Relaxed structures: MgAgInSe3

In MgAgInSe3, a fraction x of the Se atoms was replaced by S. Every composition used one cell of 6 atoms with 3 of these sites, and the atoms and the lattice relaxed.

MgAgInSe3 (Cm), relaxed in r2SCAN (VASP):
{"group": "Cm", "cell": {"a": 14.118, "b": 4.251, "c": 6.069, "beta": 115.25}, "sites": [["Ag", "2a", 0.001, 0, 0.0039], ["In", "2a", 0.167, 0.5, 0.6838], ["Mg", "2a", 0.3382, 0, 0.3392], ["Se", "2a", 0.1733, 0, 0.4295], ["Se", "2a", 0.3325, 0.5, 0.0963], ["Se", "2a", 0.499, 0, 0.744]]}

MgAgInSe3 (Cm), relaxed in PBEsol (VASP):
{"group": "Cm", "cell": {"a": 14.017, "b": 4.244, "c": 6.004, "beta": 115.14}, "sites": [["Ag", "2a", 0.0012, 0, 0.0017], ["In", "2a", 0.1667, 0.5, 0.6836], ["Mg", "2a", 0.3384, 0, 0.3399], ["Se", "2a", 0.1705, 0, 0.4241], ["Se", "2a", 0.335, 0.5, 0.0954], ["Se", "2a", 0.4992, 0, 0.7521]]}

MgAgInSe3 (Cm), relaxed in N12 (VASP):
{"group": "Cm", "cell": {"a": 14.038, "b": 4.237, "c": 6.03, "beta": 115.25}, "sites": [["Ag", "2a", 0.0006, 0, 0.0013], ["In", "2a", 0.1672, 0.5, 0.6843], ["Mg", "2a", 0.3383, 0, 0.3396], ["Se", "2a", 0.1728, 0, 0.4289], ["Se", "2a", 0.3331, 0.5, 0.0974], ["Se", "2a", 0.4991, 0, 0.7453]]}

MgAgInSe3 (Cm), relaxed in LDA (SIESTA):
{"group": "Cm", "cell": {"a": 13.912, "b": 4.234, "c": 5.947, "beta": 114.97}, "sites": [["Ag", "2a", 0.0017, 0, 0.0015], ["In", "2a", 0.1665, 0.5, 0.6834], ["Mg", "2a", 0.3387, 0, 0.3397], ["Se", "2a", 0.17, 0, 0.422], ["Se", "2a", 0.3356, 0.5, 0.0961], ["Se", "2a", 0.4984, 0, 0.7541]]}

MgAgInSe2S (Cm), relaxed in PBEsol (VASP):
{"group": "Cm", "cell": {"a": 13.797, "b": 4.147, "c": 5.947, "beta": 115.09}, "sites": [["Ag", "2a", 0.0121, 0, 0.0232], ["In", "2a", 0.1652, 0.5, 0.672], ["Mg", "2a", 0.3301, 0, 0.3359], ["S", "2a", 0.1722, 0, 0.4313], ["Se", "2a", 0.3344, 0.5, 0.0884], ["Se", "2a", 0.497, 0, 0.7461]]}

MgAgInSe2S (Cm), relaxed in N12 (VASP):
{"group": "Cm", "cell": {"a": 13.81, "b": 4.137, "c": 5.959, "beta": 115.19}, "sites": [["Ag", "2a", 0.011, 0, 0.0219], ["In", "2a", 0.1659, 0.5, 0.6722], ["Mg", "2a", 0.3296, 0, 0.3362], ["S", "2a", 0.1748, 0, 0.4364], ["Se", "2a", 0.3324, 0.5, 0.0907], ["Se", "2a", 0.4973, 0, 0.7393]]}

MgAgInSe2S (Cm), relaxed in LDA (SIESTA):
{"group": "Cm", "cell": {"a": 13.657, "b": 4.13, "c": 5.913, "beta": 114.94}, "sites": [["Ag", "2a", 0.0144, 0, 0.0247], ["In", "2a", 0.1647, 0.5, 0.6724], ["Mg", "2a", 0.3299, 0, 0.3338], ["S", "2a", 0.1712, 0, 0.43], ["Se", "2a", 0.3355, 0.5, 0.0884], ["Se", "2a", 0.4953, 0, 0.7475]]}

MgAgInSeS2 (Cm), relaxed in PBEsol (VASP):
{"group": "Cm", "cell": {"a": 13.599, "b": 4.114, "c": 5.823, "beta": 115.31}, "sites": [["Ag", "2a", 0.0087, 0, 0.996], ["In", "2a", 0.1624, 0.5, 0.6751], ["Mg", "2a", 0.3353, 0, 0.3549], ["S", "2a", 0.1689, 0, 0.428], ["S", "2a", 0.4995, 0, 0.7475], ["Se", "2a", 0.3363, 0.5, 0.0953]]}

MgAgInSeS2 (Cm), relaxed in LDA (SIESTA):
{"group": "Cm", "cell": {"a": 13.498, "b": 4.103, "c": 5.771, "beta": 115.28}, "sites": [["Ag", "2a", 0.0094, 0, 0.995], ["In", "2a", 0.1618, 0.5, 0.6745], ["Mg", "2a", 0.3355, 0, 0.3544], ["S", "2a", 0.1679, 0, 0.425], ["S", "2a", 0.4991, 0, 0.7516], ["Se", "2a", 0.3373, 0.5, 0.0962]]}

MgAgInS3 (Cm), relaxed in PBEsol (VASP):
{"group": "Cm", "cell": {"a": 13.393, "b": 4.044, "c": 5.726, "beta": 115.08}, "sites": [["Ag", "2a", 0.0005, 0, 0.0045], ["In", "2a", 0.1666, 0.5, 0.6822], ["Mg", "2a", 0.3391, 0, 0.3401], ["S", "2a", 0.1726, 0, 0.4273], ["S", "2a", 0.3326, 0.5, 0.095], ["S", "2a", 0.4995, 0, 0.7476]]}

MgAgInS3 (Cm), relaxed in LDA (SIESTA):
{"group": "Cm", "cell": {"a": 13.306, "b": 4.038, "c": 5.664, "beta": 114.89}, "sites": [["Ag", "2a", 0.0007, 0, 0.0038], ["In", "2a", 0.1663, 0.5, 0.6817], ["Mg", "2a", 0.3397, 0, 0.3407], ["S", "2a", 0.1715, 0, 0.4233], ["S", "2a", 0.3337, 0.5, 0.0956], ["S", "2a", 0.4992, 0, 0.7517]]}
